Relaxed structures: Pbam Bi2Al4O9(100) on Fd-3m MgAl2O4(110)

1 cell of Bi2Al4O9(100) on 1 of MgAl2O4(110), with [001] along [1-10]; the film is strained by +0.4% and −0.5% in the plane and +0.2% along its normal. The learned potential PET-MAD placed the film on the substrate, for up to three pairs of terminations. DFT then relaxed up to 6 Å on each side of the interface, with the rest of the substrate held and the rest of the film rigid, and the same atoms of each slab alone.

The interface (48 Al, 10 Bi, 14 Mg and 101 O atoms), relaxed in r2SCAN+rVV10:
173
Lattice="5.7005 0 0 0 8.0617 0 0 0 53.76" pbc="T T F"
O 3.697 4.549 6.575
O 2.929 1.198 6.781
Al 3.006 3.001 6.909
O 1.476 2.97 7.838
Mg 5.477 4.125 7.827
Mg 2.95 5.984 7.774
O 1.402 7.169 7.984
Al 1.571 0.89 8.055
O 4.378 7.204 8.091
Al 4.166 0.88 8.196
O 4.21 2.736 8.24
O 0.067 0.906 9.115
Al 0.059 6.991 9.267
O 2.78 1.151 9.398
Al 2.868 3.035 9.542
O 2.862 4.902 9.523
O 0.004 5.119 9.496
Mg 0.008 1.99 10.779
O 1.563 3.14 10.837
Al 1.419 5.048 10.803
Al 4.286 5.063 10.817
O 1.259 6.923 10.808
O 4.456 6.942 10.828
O 4.139 3.13 10.889
Mg 2.849 7.974 10.882
O 2.85 4.93 12.091
O 0 5.147 12.091
Al 2.85 3.023 12.244
Al 0 7.054 12.244
O 0 0.899 12.397
O 2.85 1.116 12.397
Al 1.425 1.008 13.669
Al 4.275 1.008 13.669
O 1.578 2.915 13.669
O 4.122 2.915 13.669
Mg 0 4.031 13.669
Mg 2.85 6.046 13.669
O 1.272 7.162 13.669
O 4.429 7.162 13.669
O 0 0.899 14.941
O 2.85 1.116 14.941
Al 2.85 3.023 15.094
Al 0 7.054 15.094
O 2.85 4.93 15.248
O 0 5.147 15.248
Mg 2.85 0 16.519
Mg 0 2.015 16.519
O 1.578 3.131 16.519
O 4.122 3.131 16.519
Al 1.425 5.039 16.519
Al 4.275 5.039 16.519
O 1.272 6.946 16.519
O 4.429 6.946 16.519
O 2.85 4.93 17.791
O 0 5.147 17.791
Al 2.85 3.023 17.945
Al 0 7.054 17.945
O 0 0.899 18.098
O 2.85 1.116 18.098
Al 1.425 1.008 19.37
Al 4.275 1.008 19.37
O 1.578 2.915 19.37
O 4.122 2.915 19.37
Mg 0 4.031 19.37
Mg 2.85 6.046 19.37
O 1.272 7.162 19.37
O 4.429 7.162 19.37
O 0 0.899 20.642
O 2.85 1.116 20.642
Al 2.85 3.023 20.795
Al 0 7.054 20.795
O 2.85 4.93 20.948
O 0 5.147 20.948
Mg 2.85 0.003 22.242
Mg 0 2.017 22.207
O 1.568 3.153 22.242
O 4.132 3.152 22.242
Al 1.428 5.046 22.217
Al 4.272 5.046 22.217
O 1.269 6.944 22.196
O 4.432 6.944 22.196
O 2.85 4.922 23.513
O 0 5.139 23.501
Al 0.001 7.064 23.629
O 2.848 1.218 23.734
Al 2.85 3.048 23.677
O 0 0.948 23.814
O 1.333 7.145 24.923
O 4.367 7.146 24.921
Mg 5.699 3.937 24.979
Al 1.439 0.95 25.078
Al 4.258 0.952 25.073
Mg 2.852 5.98 25.142
O 1.587 2.962 25.235
O 4.114 2.958 25.227
O 2.85 0.986 26.18
O 5.693 0.898 26.367
Al 2.854 2.783 26.601
O 2.878 5.048 26.893
Bi 5.692 6.908 26.863
O 2.856 2.107 28.32
Al 2.828 6.244 28.267
O 4.178 7.44 28.341
O 1.518 7.489 28.315
Al 1.594 1.092 29.302
Al 4.124 1.082 29.292
O 2.627 5.283 29.669
O 0.006 0.624 30.045
O 4.299 2.757 30.248
O 1.43 2.704 30.295
O 2.865 0.406 30.382
Al 2.84 3.773 30.476
Bi 0.111 6.353 30.556
Bi 5.692 2.393 31.793
O 0.063 4.542 32.031
Al 2.917 7.807 32.017
O 2.913 4.338 32.149
O 4.356 6.768 32.137
O 1.466 6.778 32.158
O 2.911 1.06 33.151
Al 1.546 5.088 33.157
Al 4.276 5.088 33.156
O 1.488 3.426 34.138
O 4.334 3.425 34.135
O 2.912 5.8 34.212
Al 2.911 2.36 34.305
O 0.061 5.649 34.251
Bi 0.061 7.787 34.445
Bi 0.06 3.756 35.722
O 0.06 1.618 35.917
Al 2.912 6.39 35.864
O 2.912 1.768 35.956
O 1.489 7.456 36.031
O 4.335 7.455 36.031
Al 1.546 1.056 37.011
Al 4.276 1.056 37.012
O 2.911 5.085 37.013
O 1.488 2.717 37.993
O 4.333 2.716 37.995
O 2.91 0.342 38.064
O 0.061 0.493 38.106
Al 2.911 3.782 38.164
Bi 0.061 6.417 38.3
Bi 0.062 2.386 39.58
Al 2.91 7.814 39.715
O 2.91 4.375 39.815
O 0.061 4.525 39.775
O 1.487 6.75 39.887
O 4.334 6.749 39.888
O 2.911 1.06 40.862
Al 1.546 5.088 40.869
Al 4.276 5.088 40.868
O 1.474 3.401 41.843
O 4.349 3.402 41.841
O 2.911 5.793 41.889
Al 2.912 2.371 42.013
O 0.06 5.628 41.965
Bi 0.059 7.783 42.162
Bi 0.06 3.746 43.433
Al 2.91 6.334 43.559
O 1.512 7.424 43.681
O 4.305 7.427 43.68
O 0.059 1.532 43.759
O 2.915 2.001 43.784
O 2.909 4.882 44.492
Al 1.5 0.784 44.833
Al 4.315 0.787 44.833
Al 2.911 3.303 45.105
O 2.908 0.392 45.783
O 1.438 2.813 45.865
O 4.377 2.813 45.879
O 0.058 0.447 45.992
Bi 0.064 2.108 47.201

The strained slab of Pbam Bi2Al4O9(100) alone (20 Al, 10 Bi and 45 O atoms), relaxed in r2SCAN+rVV10:
75
Lattice="5.7005 0 0 0 8.0617 0 0 0 33.6" pbc="T T F"
Bi 0.135 7.992 6.613
O 0.157 1.613 7.803
O 1.487 7.051 7.778
O 2.935 1.672 8.016
O 4.425 7.457 8.018
Al 2.935 6.841 8.686
Al 4.374 1.263 8.925
Al 1.554 1.379 9.026
O 3.129 5.291 9.358
O 2.834 0.078 10.011
O 0.104 0.569 10.053
O 4.319 2.681 10.122
O 1.532 2.799 10.131
Al 2.974 3.833 10.268
Bi 0.055 6.412 10.379
Bi 0.071 2.378 11.647
O 0.048 4.531 11.839
Al 2.891 7.784 11.794
O 2.913 4.366 11.934
O 1.462 6.752 11.992
O 4.344 6.77 11.96
O 2.908 1.046 12.941
Al 1.543 5.073 12.948
Al 4.272 5.073 12.947
O 1.485 3.412 13.928
O 4.331 3.411 13.925
O 0.057 5.635 14.041
O 2.908 5.785 14.002
Al 2.908 2.346 14.095
Bi 0.058 7.772 14.236
Bi 0.057 3.742 15.513
O 0.057 1.603 15.707
O 2.909 1.754 15.747
Al 2.909 6.376 15.654
O 1.486 7.441 15.821
O 4.332 7.441 15.821
Al 1.543 1.042 16.801
Al 4.273 1.041 16.802
O 2.908 5.071 16.803
O 1.485 2.703 17.783
O 4.33 2.701 17.786
O 2.907 0.328 17.854
O 0.058 0.479 17.896
Al 2.908 3.768 17.954
Bi 0.058 6.403 18.091
Bi 0.059 2.372 19.371
Al 2.907 7.8 19.506
O 2.907 4.361 19.605
O 0.058 4.51 19.565
O 1.484 6.735 19.678
O 4.331 6.735 19.678
O 2.908 1.046 20.653
Al 1.543 5.073 20.66
Al 4.272 5.073 20.658
O 1.47 3.386 21.634
O 4.346 3.387 21.631
O 2.908 5.779 21.68
Al 2.909 2.357 21.803
O 0.057 5.614 21.755
Bi 0.056 7.769 21.953
Bi 0.057 3.731 23.224
Al 2.907 6.319 23.349
O 0.056 1.517 23.549
O 1.509 7.41 23.471
O 4.302 7.413 23.47
O 2.912 1.987 23.574
O 2.906 4.867 24.282
Al 1.497 0.77 24.623
Al 4.312 0.773 24.623
Al 2.908 3.289 24.895
O 2.905 0.378 25.574
O 1.435 2.798 25.656
O 4.374 2.799 25.669
O 0.055 0.432 25.783
Bi 0.06 2.094 26.991
